Relaxed structures from a DFT study of an O vacancy near the interface of amorphous Al2O3 on amorphous In3GaZn2O8

They can include metastable forms and reference structures, such as a clean host or a free molecule. Learned potentials proposed many of the starting structures, and made any amorphous part.

A reaction's end (Al52Ga10HIn30O157Zn20, charge +1), relaxed in r2SCAN:
270
Lattice="11 0 0 0 11 0 0 0 26.1985" pbc="T T T"
O 0.258 10.056 0.239
In 8.193 3.517 0.424
O 7.522 9.542 0.358
O 5.441 7.17 0.571
In 2.44 3.734 0.748
Zn 3.571 0.351 0.796
Zn 6.948 0.328 0.865
O 9.051 5.242 0.984
Ga 5.636 5.287 0.986
In 3.386 7.458 1.142
In 9.395 9.137 1.136
O 6.008 3.274 1.151
O 1.267 7.739 1.162
O 3.778 5.219 1.421
In 10.97 6.054 1.419
O 9.108 2.21 1.707
Zn 10.983 2.311 1.683
O 3.239 9.675 1.757
O 3.266 2.026 1.957
Zn 1.304 9.752 1.986
O 0.926 3.916 2.291
O 5.826 0.17 2.443
O 9.414 7.478 2.414
O 0.83 0.742 2.634
O 8.84 10.534 2.627
O 6.425 5.686 2.726
Zn 8.362 5.727 2.748
In 5.319 2.173 2.801
O 3.897 7.271 3.179
Zn 4.149 5.226 3.434
Ga 2.316 1.514 3.513
Zn 8.854 2.739 3.54
O 0.541 6.488 3.599
In 4.237 9.45 3.601
Ga 10.274 0.034 3.661
O 0.223 9.398 3.654
O 7.141 2.001 3.951
O 9.394 4.53 4.007
Ga 10.179 7.711 4.133
O 4.701 3.553 4.218
O 6.132 8.943 4.187
In 7.233 10.727 4.154
O 3.52 0.349 4.316
In 0.622 4.42 4.329
Zn 2.275 7.108 4.312
O 10.045 1.557 4.621
In 6.398 6.918 4.594
O 2.633 5.281 4.816
O 1.765 2.579 4.905
O 8.521 7.159 5.021
O 2.928 8.694 5.243
Zn 1.172 9.471 5.4
O 8.909 10.206 5.519
In 6.307 2.901 5.645
O 6.839 5.019 5.676
O 10.842 8.079 5.911
O 6.356 0.495 5.995
Zn 4.312 0.51 6.067
In 8.943 5.014 6.073
In 3.14 3.899 6.194
O 0.086 4.847 6.31
O 5.144 6.946 6.282
In 9.153 1.082 6.485
Zn 1.181 1.591 6.542
O 4.514 2.383 6.616
O 8.127 2.981 6.757
In 8.893 8.439 6.853
O 1.187 10.658 6.867
Zn 0.381 6.562 7.096
In 3.875 8.263 7.147
Zn 5.86 5.496 7.326
O 10.622 1.974 7.547
O 4.296 10.307 7.62
O 2.122 2.855 7.736
O 9.359 6.445 7.663
O 1.781 7.764 7.883
O 7.173 8.753 7.98
In 6.427 10.768 8.014
O 4.172 4.73 8.076
Ga 0.938 9.481 8.229
O 8.358 0.554 8.376
In 3.994 2.564 8.706
O 10.178 9.172 8.792
O 5.948 1.724 8.908
In 7.779 2.786 8.86
O 6.832 4.836 8.915
In 0.387 3.04 9.107
Zn 8.642 5.608 9.258
O 4.376 8.044 9.252
O 9.448 3.862 9.703
Zn 2.29 7.517 9.828
In 6.572 8.174 9.917
O 1.816 9.665 9.851
In 3.954 10.124 9.875
O 3.256 1.092 10
In 4.831 5.212 10.053
In 9.283 0.078 10.159
O 6.078 10.219 10.197
Ga 10.165 8.057 10.337
O 10.851 1.369 10.405
O 1.859 3.745 10.384
O 8.51 7.212 10.411
O 0.537 6.91 10.611
Zn 1.493 0.454 10.66
O 4.647 3.257 10.72
Zn 5.966 1.643 10.914
O 7.962 1.67 10.867
O 3.217 6.321 11.06
O 6.027 6.499 11.157
O 9.867 9.521 11.514
Ga 3.016 2.752 11.565
In 9.254 2.946 11.837
In 1.448 5.317 11.831
O 3.746 9.54 12.007
Zn 7.887 6.383 12.137
O 2.119 1.29 12.319
In 4.502 7.486 12.297
O 10.857 4.02 12.397
O 7.97 4.528 12.591
O 5.31 1.24 12.675
O 6.269 8.581 12.661
O 2.914 4.089 12.84
Zn 5.537 10.356 12.759
O 10.023 1.406 13.291
Ga 9.94 8.963 13.287
O 8.723 7.558 13.498
Ga 0.84 1.438 13.584
In 2.479 9.49 13.647
O 0.647 8.398 13.727
O 0.926 5.676 14.008
O 3.413 7.545 14.008
Al 10.975 4.233 14.119
Ga 5.893 2.061 14.184
O 5.688 3.909 14.243
Al 7.536 4.212 14.269
Zn 3.855 4.504 14.355
O 7.704 2.413 14.456
In 7.155 8.53 14.557
O 1.334 10.968 14.585
O 0.957 2.896 14.698
O 6.338 10.459 14.659
O 9.419 9.928 14.806
Al 0.778 7.103 14.935
O 9.472 4.489 15.019
In 9.148 1.081 15.198
O 7.3 5.699 15.354
O 3.074 9.392 15.74
O 10.231 7.267 15.845
Al 3.644 7.642 15.847
O 5.248 1.588 15.914
O 4.062 5.78 15.904
Al 9.003 5.978 15.915
O 5.626 7.699 15.937
O 1.932 6.893 16.227
Al 6.135 0.076 16.27
O 3.021 3.539 16.264
Al 9.779 8.967 16.293
Al 1.826 10.537 16.273
Al 1.254 2.649 16.437
Al 5.783 5.875 16.376
O 8.089 8.485 16.607
O 10.428 2.059 16.661
Al 2.393 5.205 16.7
O 7.821 0.392 16.775
O 2.066 1.161 16.889
Al 4.558 2.896 16.931
O 0.296 9.724 16.942
O 0.679 4.301 17.054
O 5.759 4.204 17.213
Al 9.832 3.592 17.355
O 5.485 9.876 17.401
O 8.949 5.184 17.505
Al 6.539 8.317 17.454
O 8.083 2.895 17.744
O 3.872 7.742 17.912
Al 7.327 4.474 18.025
O 6.662 6.436 17.953
O 2.585 10.272 18.23
Al 7.923 1.254 18.305
Al 4.075 9.409 18.345
O 4.204 2.078 18.434
O 2.571 5.297 18.461
Al 2.557 1.16 18.697
Al 0.837 9.613 18.675
O 1.447 2.571 18.887
Al 2.735 6.943 19.008
Al 1.15 4.359 19.102
O 6.466 0.689 19.166
O 10.209 3.497 19.171
O 1.355 8.006 19.212
O 6.833 8.622 19.218
O 9.318 0.887 19.337
O 10.147 9.08 19.265
Al 10.876 1.851 19.535
O 0.094 5.74 19.532
O 0.761 0.19 19.582
Al 7.236 6.922 19.632
O 7.59 4.663 19.793
Al 5.047 1.615 19.944
Al 9.468 5.024 19.948
Al 10.674 7.445 19.924
O 8.928 6.796 20.003
O 4.524 9.387 20.159
Al 9.46 10.355 20.239
Al 6.365 10.078 20.254
O 3.351 0.912 20.375
O 3.439 6.716 20.623
O 5.952 6.384 20.791
O 5.763 2.961 20.99
O 1.91 4.293 20.994
Al 6.389 4.651 21.109
O 7.942 10.258 21.057
O 0.362 1.893 21.296
Al 4.822 7.779 21.302
O 5.549 0.444 21.381
Al 0.903 0.18 21.453
Al 3.79 10.549 21.47
O 2.087 9.857 21.62
O 9.757 4.653 21.664
O 0.092 7.472 21.651
O 10.373 10.379 21.729
Al 2.876 5.537 21.816
O 6.157 8.791 21.986
Al 1.273 3.092 22.118
Al 6.401 1.773 22.329
Al 0.01 5.793 22.545
Al 1.652 8.174 22.456
O 3.611 8.172 22.635
O 8.041 2.384 22.727
Al 7.52 9.639 22.65
O 4.202 4.753 22.821
O 7.012 4.885 22.778
O 1.758 6.342 22.889
O 2.613 2.276 23.005
Al 8.706 4.244 23.069
O 3.956 10.883 23.299
O 0.576 4.064 23.373
Al 10.404 10.045 23.446
O 0.888 0.357 23.47
O 8.925 8.94 23.478
O 6.985 0.122 23.585
O 5.42 2.341 23.715
Al 3.9 3.226 23.664
O 9.651 5.923 23.738
Al 2.544 0.701 23.889
Al 5.635 5.483 23.867
O 0.669 8.803 23.9
H 6.876 7.154 24.184
Al 8.439 1.522 24.253
Al 4.197 7.835 24.258
Al 9.21 7.439 24.43
Al 5.372 10.836 24.387
O 9.733 0.353 24.592
O 9.264 3.408 24.639
O 7.499 7.273 24.949
O 5.352 9.122 24.86
Al 0.007 3.812 25.005
O 2.791 7.974 25.338
Al 0.44 0.586 25.405
O 3.787 3.205 25.412
O 6.096 4.595 25.363
O 2.266 0.495 25.571
O 7.367 1.845 25.644
Al 5.585 2.628 25.616
Al 0.971 8.388 25.645
O 10.2 7.749 25.832
O 5.143 0.774 25.877
O 0.411 2.304 25.9
O 0.889 4.955 26.014
Al 6.459 8.321 25.986

A reaction's end (Al52Ga10HIn30O157Zn20, charge +1), relaxed in HSE06:
270
Lattice="11 0 0 0 11 0 0 0 26.1985" pbc="T T T"
O 0.325 10.051 0.203
O 7.549 9.468 0.28
In 8.243 3.517 0.399
O 5.446 7.133 0.433
In 2.552 3.734 0.673
Zn 3.607 0.334 0.78
Zn 6.979 0.253 0.832
O 9.192 5.187 1.001
Ga 5.707 5.279 1.045
O 6.009 3.224 1.131
In 3.423 7.448 1.131
O 1.29 7.696 1.118
In 9.404 9.087 1.101
O 3.842 5.214 1.421
In 0.077 5.988 1.424
Zn 0.046 2.374 1.626
O 9.171 2.244 1.706
O 3.267 9.656 1.746
O 3.296 2.028 1.918
Zn 1.33 9.733 1.958
O 1.02 3.957 2.265
O 5.865 0.142 2.413
O 9.475 7.469 2.395
O 0.867 0.775 2.589
O 8.861 10.501 2.58
O 6.511 5.731 2.706
Zn 8.452 5.722 2.733
In 5.366 2.13 2.769
O 3.912 7.255 3.156
Zn 4.126 5.171 3.439
Ga 10.32 0.065 3.54
Ga 2.353 1.53 3.491
Zn 8.877 2.698 3.547
O 0.578 6.481 3.598
O 0.249 9.422 3.634
In 4.243 9.432 3.6
O 7.162 1.954 3.954
O 9.433 4.491 4.013
Ga 10.209 7.71 4.113
O 4.755 3.508 4.159
O 6.133 8.933 4.173
In 7.252 10.702 4.169
O 3.534 0.34 4.29
In 0.648 4.417 4.313
Zn 2.311 7.083 4.319
O 10.037 1.477 4.623
In 6.435 6.913 4.596
O 2.667 5.25 4.838
O 1.77 2.571 4.893
O 8.541 7.141 4.987
O 2.929 8.688 5.233
Zn 1.172 9.476 5.402
In 6.301 2.885 5.619
O 8.832 10.175 5.588
O 6.857 5 5.666
O 10.837 8.079 5.888
O 6.35 0.493 6.003
Zn 4.329 0.508 6.057
In 8.959 4.963 6.062
In 3.086 3.897 6.265
O 0.111 4.855 6.278
O 5.149 6.931 6.254
In 9.149 1.046 6.502
Zn 1.153 1.59 6.542
O 4.502 2.399 6.602
O 8.098 2.947 6.756
In 8.889 8.403 6.84
O 1.137 10.653 6.88
Zn 0.365 6.566 7.079
In 3.882 8.243 7.129
Zn 5.852 5.468 7.306
O 10.583 2.069 7.486
O 9.339 6.4 7.636
O 4.319 10.272 7.597
O 2.115 2.812 7.778
O 1.778 7.752 7.868
O 7.174 8.73 7.954
In 6.445 10.747 8.011
O 4.156 4.71 8.073
Ga 0.923 9.46 8.235
O 8.364 0.553 8.419
In 4.004 2.512 8.701
O 10.175 9.111 8.78
O 5.955 1.706 8.934
In 7.77 2.776 8.86
O 6.807 4.82 8.913
In 0.344 2.997 9.129
O 4.381 7.998 9.211
Zn 8.622 5.588 9.253
O 9.415 3.837 9.741
Zn 2.231 7.505 9.829
O 1.828 9.624 9.84
In 6.548 8.119 9.851
In 3.967 10.067 9.853
O 3.295 1.022 9.962
In 4.771 5.222 10.037
In 9.245 0.105 10.23
O 6.08 10.146 10.175
O 10.888 1.281 10.329
Ga 10.117 8.059 10.347
O 1.75 3.785 10.415
O 8.475 7.189 10.414
Zn 1.548 0.434 10.657
O 4.568 3.266 10.704
O 0.486 6.917 10.655
Zn 5.927 1.659 10.931
O 7.951 1.699 10.912
O 3.17 6.323 11.054
O 5.977 6.499 11.136
O 9.812 9.516 11.529
Ga 2.94 2.846 11.574
In 9.181 2.995 11.92
In 1.362 5.347 11.877
O 3.718 9.519 12.01
Zn 7.824 6.433 12.174
O 2.096 1.363 12.295
In 4.46 7.466 12.295
O 10.796 4.023 12.498
O 5.345 1.203 12.691
O 7.953 4.581 12.7
O 6.206 8.524 12.746
O 2.874 4.164 12.848
Zn 5.513 10.316 12.778
O 10.023 1.418 13.315
Ga 9.909 8.972 13.315
O 8.681 7.593 13.529
Ga 0.845 1.458 13.597
In 2.458 9.44 13.655
O 0.609 8.393 13.762
O 0.867 5.684 14.046
O 3.392 7.527 14.014
Ga 5.9 1.993 14.22
Al 10.959 4.223 14.225
O 5.636 3.844 14.274
Al 7.429 4.198 14.325
Zn 3.81 4.449 14.402
O 7.703 2.417 14.475
O 1.359 10.964 14.55
In 7.122 8.535 14.607
O 6.354 10.481 14.686
O 0.961 2.882 14.752
O 9.411 9.943 14.834
Al 0.735 7.105 14.98
In 9.16 1.091 15.221
O 9.525 4.439 15.262
O 7.289 5.654 15.42
O 3.066 9.385 15.732
O 4.046 5.777 15.916
O 10.195 7.267 15.893
Al 3.631 7.635 15.853
O 5.259 1.57 15.953
Al 8.968 5.981 16.028
O 5.623 7.681 15.956
O 1.918 6.892 16.24
Al 1.824 10.537 16.248
Al 6.161 0.07 16.311
O 3.025 3.535 16.281
Al 9.757 8.978 16.316
Al 5.753 5.864 16.425
Al 1.24 2.642 16.514
O 8.07 8.477 16.635
O 10.41 2.058 16.699
Al 2.386 5.202 16.705
O 7.843 0.411 16.798
O 2.079 1.145 16.873
O 0.291 9.737 16.924
Al 4.551 2.88 16.956
O 0.681 4.327 17.045
Al 9.789 3.632 17.294
O 5.726 4.198 17.253
O 5.503 9.86 17.414
Al 6.527 8.285 17.498
O 8.902 5.22 17.636
O 8.051 2.925 17.784
O 3.851 7.762 17.876
O 6.608 6.429 17.986
Al 7.264 4.478 18.121
O 2.588 10.279 18.23
Al 7.929 1.277 18.328
Al 4.074 9.418 18.33
O 4.202 2.056 18.454
O 2.554 5.314 18.457
Al 2.55 1.151 18.696
Al 0.827 9.64 18.656
O 1.437 2.583 18.796
Al 2.686 6.977 18.943
O 10.215 3.523 19.137
Al 1.098 4.384 19.058
O 6.474 0.677 19.166
O 1.319 8.032 19.171
O 6.797 8.572 19.258
O 10.137 9.118 19.252
O 9.323 0.923 19.36
Al 10.883 1.881 19.51
O 0.061 5.785 19.463
O 0.77 0.214 19.559
Al 7.204 6.847 19.694
O 7.467 4.764 19.882
Al 9.436 5.066 19.885
Al 10.65 7.47 19.899
Al 5.062 1.607 19.959
O 8.915 6.833 20.019
O 4.516 9.413 20.139
Al 9.478 10.388 20.242
Al 6.37 10.06 20.255
O 3.334 0.935 20.398
O 3.413 6.811 20.544
O 1.863 4.322 20.908
O 5.919 6.442 20.889
O 5.837 2.911 20.997
O 7.959 10.249 21.043
Al 4.806 7.828 21.247
O 0.433 1.915 21.261
Al 6.155 4.691 21.299
Al 0.948 0.199 21.438
O 5.555 0.43 21.374
Al 3.795 10.561 21.456
O 9.813 4.663 21.59
O 0.114 7.471 21.62
O 2.103 9.841 21.582
Al 2.916 5.54 21.657
O 10.406 10.414 21.722
O 6.128 8.841 21.981
Al 1.346 3.116 22.078
Al 6.485 1.739 22.296
O 4.344 4.713 22.376
Al 1.661 8.161 22.39
Al 0.057 5.781 22.484
O 3.626 8.168 22.614
Al 7.533 9.624 22.628
O 8.133 2.354 22.689
O 7.158 4.907 22.825
O 1.822 6.318 22.799
O 2.728 2.408 23.008
Al 8.825 4.155 22.971
O 0.585 4.056 23.32
O 3.966 10.903 23.288
O 0.984 0.412 23.433
Al 10.429 10.025 23.42
O 7.023 0.128 23.545
Al 4.096 3.388 23.528
O 8.942 8.936 23.452
O 5.536 2.369 23.692
O 9.729 5.91 23.712
Al 2.619 0.84 23.87
O 0.712 8.812 23.861
H 5.048 6.56 24.055
Al 8.524 1.539 24.244
Al 6.545 5.786 24.22
Al 4.108 8.046 24.252
Al 5.413 10.871 24.328
Al 9.197 7.414 24.379
O 9.803 0.343 24.554
O 9.32 3.382 24.603
O 7.475 7.164 24.792
O 5.385 9.143 24.804
Al 0.064 3.811 24.963
O 3.972 3.397 25.307
Al 0.51 0.585 25.353
O 2.787 8.024 25.35
O 2.333 0.579 25.546
O 6.477 4.65 25.532
O 7.434 1.813 25.635
Al 5.654 2.591 25.592
Al 0.954 8.397 25.62
O 5.172 0.775 25.832
O 10.193 7.782 25.771
Al 6.52 8.25 25.841
O 0.441 2.3 25.858
O 0.99 4.918 25.974

A reaction's end (Al52Ga10HIn30O157Zn20, charge +1), relaxed in HSE06:
270
Lattice="11 0 0 0 11 0 0 0 26.1985" pbc="T T T"
O 0.353 10.075 0.166
O 7.607 9.524 0.275
In 8.209 3.577 0.415
O 5.5 7.22 0.577
In 2.569 3.77 0.676
Zn 6.992 0.291 0.818
Zn 3.636 0.358 0.79
O 9.235 5.2 1.023
O 5.997 3.212 1.136
Ga 5.726 5.32 1.055
In 3.442 7.481 1.147
O 1.316 7.753 1.134
In 9.443 9.116 1.101
O 3.863 5.243 1.431
In 0.095 6.039 1.42
Zn 0.042 2.426 1.599
O 9.17 2.276 1.685
O 3.281 9.684 1.75
O 3.306 2.049 1.923
Zn 1.345 9.762 1.949
O 1.038 3.983 2.256
O 5.88 0.157 2.41
O 9.486 7.502 2.401
O 0.867 0.809 2.563
O 8.883 10.523 2.586
O 6.534 5.71 2.735
Zn 8.474 5.744 2.741
In 5.371 2.143 2.779
O 3.918 7.273 3.178
Zn 4.132 5.183 3.442
Ga 10.342 0.095 3.53
Ga 2.354 1.548 3.481
Zn 8.885 2.709 3.536
O 0.585 6.505 3.601
In 4.254 9.446 3.606
O 0.27 9.452 3.636
O 7.173 1.968 3.96
O 9.445 4.498 4.017
Ga 10.217 7.737 4.118
O 4.752 3.518 4.177
O 6.143 8.945 4.18
In 7.264 10.713 4.16
O 3.526 0.349 4.292
In 0.653 4.436 4.308
Zn 2.318 7.1 4.33
O 10.045 1.493 4.627
In 6.439 6.921 4.594
O 2.669 5.263 4.84
O 1.77 2.585 4.886
O 8.549 7.149 4.989
O 2.939 8.704 5.248
Zn 1.184 9.498 5.403
In 6.308 2.893 5.624
O 8.827 10.181 5.597
O 6.864 5.009 5.676
O 10.842 8.101 5.893
O 6.349 0.498 6
Zn 4.33 0.514 6.054
In 8.965 4.976 6.06
In 3.099 3.895 6.248
O 0.113 4.867 6.278
O 5.165 6.947 6.266
In 9.147 1.054 6.498
Zn 1.152 1.602 6.532
O 4.509 2.401 6.607
O 8.104 2.954 6.761
In 8.884 8.412 6.84
O 1.144 10.666 6.886
Zn 0.369 6.578 7.075
In 3.887 8.252 7.135
Zn 5.856 5.476 7.309
O 10.585 2.063 7.49
O 9.342 6.414 7.639
O 4.32 10.285 7.607
O 2.117 2.822 7.769
O 1.778 7.761 7.874
O 7.178 8.743 7.973
In 6.443 10.757 8.01
O 4.16 4.715 8.073
Ga 0.921 9.467 8.233
O 8.361 0.561 8.418
In 4.002 2.521 8.699
O 10.174 9.128 8.793
O 5.952 1.71 8.935
In 7.77 2.78 8.86
O 6.809 4.823 8.919
In 0.347 3.002 9.12
Zn 8.622 5.595 9.249
O 4.376 8.011 9.222
O 9.418 3.843 9.739
Zn 2.235 7.51 9.83
O 1.824 9.636 9.841
In 6.543 8.131 9.864
In 3.959 10.084 9.853
O 3.281 1.042 9.972
In 4.777 5.222 10.037
In 9.246 0.101 10.22
O 6.069 10.157 10.194
O 10.874 1.299 10.345
Ga 10.118 8.06 10.348
O 1.75 3.779 10.414
O 8.475 7.192 10.418
Zn 1.531 0.437 10.656
O 4.573 3.269 10.706
O 0.49 6.923 10.663
Zn 5.93 1.668 10.932
O 7.95 1.698 10.911
O 3.169 6.319 11.054
O 5.976 6.501 11.141
O 9.811 9.516 11.535
Ga 2.941 2.827 11.563
In 9.194 2.993 11.9
In 1.367 5.342 11.873
O 3.704 9.515 12.011
Zn 7.824 6.42 12.169
O 2.091 1.35 12.3
In 4.452 7.466 12.295
O 10.791 4.037 12.499
O 5.327 1.201 12.685
O 7.947 4.567 12.693
O 6.198 8.528 12.739
Zn 5.51 10.316 12.747
O 2.864 4.146 12.842
O 10.016 1.429 13.318
Ga 9.903 8.96 13.314
O 8.672 7.582 13.531
Ga 0.838 1.454 13.595
In 2.445 9.437 13.653
O 0.6 8.383 13.774
O 3.381 7.524 14.016
O 0.881 5.674 14.063
Ga 5.883 1.968 14.224
Al 10.965 4.216 14.224
O 5.609 3.822 14.266
Al 7.39 4.178 14.303
Zn 3.788 4.433 14.399
O 7.681 2.407 14.485
In 7.113 8.54 14.596
O 1.337 10.958 14.552
O 0.972 2.877 14.75
O 6.353 10.491 14.678
O 9.403 9.934 14.832
Al 0.727 7.096 14.992
In 9.146 1.082 15.213
O 9.547 4.42 15.281
O 7.281 5.627 15.406
O 3.047 9.382 15.734
O 4.03 5.765 15.914
O 10.181 7.255 15.902
Al 3.621 7.633 15.85
O 5.61 7.669 15.938
O 5.247 1.554 15.963
Al 8.958 5.958 16.019
Al 1.803 10.528 16.245
Al 6.163 0.061 16.31
O 3.017 3.52 16.301
O 1.907 6.887 16.259
Al 9.739 8.97 16.315
Al 5.743 5.845 16.407
Al 1.236 2.624 16.508
O 8.051 8.472 16.626
O 10.411 2.039 16.683
Al 2.384 5.192 16.71
O 7.846 0.386 16.8
O 2.076 1.13 16.883
O 0.28 9.723 16.933
Al 4.538 2.856 16.968
O 0.681 4.306 17.061
O 5.712 4.176 17.246
Al 9.775 3.609 17.269
O 5.488 9.854 17.401
Al 6.505 8.277 17.48
O 8.882 5.191 17.625
O 8.046 2.893 17.762
O 3.833 7.774 17.858
O 6.584 6.415 17.957
Al 7.253 4.435 18.108
Al 7.932 1.252 18.33
Al 4.067 9.424 18.334
O 2.567 10.269 18.257
O 4.194 2.033 18.476
O 2.532 5.318 18.467
Al 2.545 1.141 18.708
Al 0.81 9.632 18.666
O 1.422 2.555 18.815
Al 2.67 6.993 18.92
Al 1.062 4.367 19.029
O 10.203 3.503 19.129
O 6.475 0.661 19.165
O 1.284 8.02 19.215
O 6.768 8.555 19.247
O 10.105 9.113 19.236
O 9.323 0.918 19.374
Al 10.874 1.871 19.54
O 0.034 5.764 19.47
O 0.738 0.18 19.614
Al 7.179 6.818 19.643
Al 10.569 7.444 19.833
O 7.457 4.716 19.865
Al 9.396 5.027 19.869
O 8.876 6.797 19.931
Al 5.07 1.599 19.978
O 4.501 9.407 20.14
Al 6.388 10.051 20.269
Al 9.508 10.39 20.264
O 3.283 0.921 20.43
O 3.46 6.837 20.494
O 1.812 4.315 20.874
O 5.942 6.408 20.854
O 5.834 2.894 21.016
O 7.985 10.265 21.059
Al 4.889 7.801 21.192
O 0.418 1.913 21.295
Al 6.152 4.674 21.323
O 5.538 0.425 21.36
Al 0.974 0.2 21.484
Al 2.904 5.523 21.519
Al 3.811 10.557 21.458
O 9.752 4.657 21.594
O 10.866 7.459 21.598
O 2.108 9.757 21.608
O 10.449 10.35 21.756
O 6.152 8.865 21.908
Al 1.348 3.125 22.085
Al 6.468 1.717 22.348
O 4.281 4.71 22.3
Al 1.278 8.273 22.285
Al 10.985 5.771 22.434
O 1.83 6.507 22.59
Al 7.515 9.642 22.642
O 8.11 2.382 22.713
H 3.126 7.343 22.722
O 3.881 7.982 22.722
O 7.094 4.945 22.87
O 2.729 2.436 23.015
Al 8.744 4.219 22.999
O 0.655 4.171 23.298
O 3.962 10.887 23.275
O 1.026 0.423 23.428
O 6.949 0.128 23.52
Al 4.089 3.445 23.533
O 8.9 8.961 23.514
Al 10.353 10.066 23.48
O 5.521 2.428 23.697
O 9.736 5.921 23.719
Al 2.658 0.868 23.88
O 0.63 8.828 23.861
Al 8.586 1.666 24.276
Al 6.352 5.885 24.264
Al 9.191 7.407 24.429
Al 4.361 7.679 24.427
Al 5.385 10.796 24.354
O 9.82 0.42 24.557
O 9.351 3.424 24.585
O 5.418 9.104 24.848
Al 0.086 3.89 24.945
O 7.522 7.132 24.904
O 3.962 3.421 25.313
O 2.832 7.929 25.312
Al 0.548 0.63 25.354
O 2.359 0.621 25.553
O 7.445 1.854 25.625
Al 5.652 2.609 25.586
O 6.51 4.682 25.581
Al 1.007 8.391 25.61
O 5.179 0.782 25.816
O 0.468 2.359 25.823
O 10.243 7.771 25.79
Al 6.584 8.267 25.894
O 1.014 4.978 25.968
